Relaxed crystal structures

Li14Si5 (R-3m), relaxed in PBE:
{"group": "R-3m", "cell": {"a": 4.347, "c": 50.332}, "sites": [["Si", "3a", 0, 0, 0], ["Li", "6c", 0, 0, 0.0527], ["Li", "6c", 0, 0, 0.1046], ["Li", "6c", 0, 0, 0.1596], ["Li", "6c", 0, 0, 0.211], ["Si", "6c", 0, 0, 0.2622], ["Li", "6c", 0, 0, 0.3152], ["Li", "6c", 0, 0, 0.3686], ["Li", "6c", 0, 0, 0.4218], ["Si", "6c", 0, 0, 0.4763]]}

Li14Si5 (R3m), relaxed in PBE:
{"group": "R3m", "cell": {"a": 4.401, "c": 48.704}, "sites": [["Si", "3a", 0, 0, 0], ["Li", "3a", 0, 0, 0.054], ["Li", "3a", 0, 0, 0.107], ["Li", "3a", 0, 0, 0.1614], ["Li", "3a", 0, 0, 0.2154], ["Li", "3a", 0, 0, 0.2675], ["Li", "3a", 0, 0, 0.3255], ["Li", "3a", 0, 0, 0.3771], ["Li", "3a", 0, 0, 0.4289], ["Li", "3a", 0, 0, 0.4805], ["Si", "3a", 0, 0, 0.5328], ["Si", "3a", 0, 0, 0.583], ["Li", "3a", 0, 0, 0.6381], ["Li", "3a", 0, 0, 0.6887], ["Si", "3a", 0, 0, 0.7431], ["Si", "3a", 0, 0, 0.7926], ["Li", "3a", 0, 0, 0.8449], ["Li", "3a", 0, 0, 0.8961], ["Li", "3a", 0, 0, 0.947]]}

Li3Si (P2/m), relaxed in PBE:
{"group": "P2/m", "cell": {"a": 6.371, "b": 4.318, "c": 6.503, "beta": 103.06}, "sites": [["Si", "2m", 0.9034, 0, 0.14], ["Si", "1h", 0.5, 0.5, 0.5], ["Li", "1f", 0, 0.5, 0.5], ["Li", "2m", 0.2386, 0, 0.5007], ["Li", "2n", 0.6784, 0.5, 0.184], ["Li", "2m", 0.4272, 0, 0.1936], ["Li", "2n", 0.1617, 0.5, 0.1625]]}

Li3Si (C2/m), relaxed in PBE:
{"group": "C2/m", "cell": {"a": 9.134, "b": 4.404, "c": 6.24, "beta": 112.11}, "sites": [["Si", "4i", 0.1171, 0, 0.1819], ["Li", "4i", 0.6441, 0, 0.4392], ["Li", "4i", 0.1269, 0, 0.6996], ["Li", "4i", 0.6173, 0, 0.9348]]}

Li7Si2B (R-3m), relaxed in PBE:
{"group": "R-3m", "cell": {"a": 4.324, "c": 23.656}, "sites": [["B", "3a", 0, 0, 0], ["Si", "6c", 0, 0, 0.0865], ["Li", "6c", 0, 0, 0.1945], ["Li", "6c", 0, 0, 0.2957], ["Li", "6c", 0, 0, 0.3963], ["Li", "3b", 0, 0, 0.5]]}
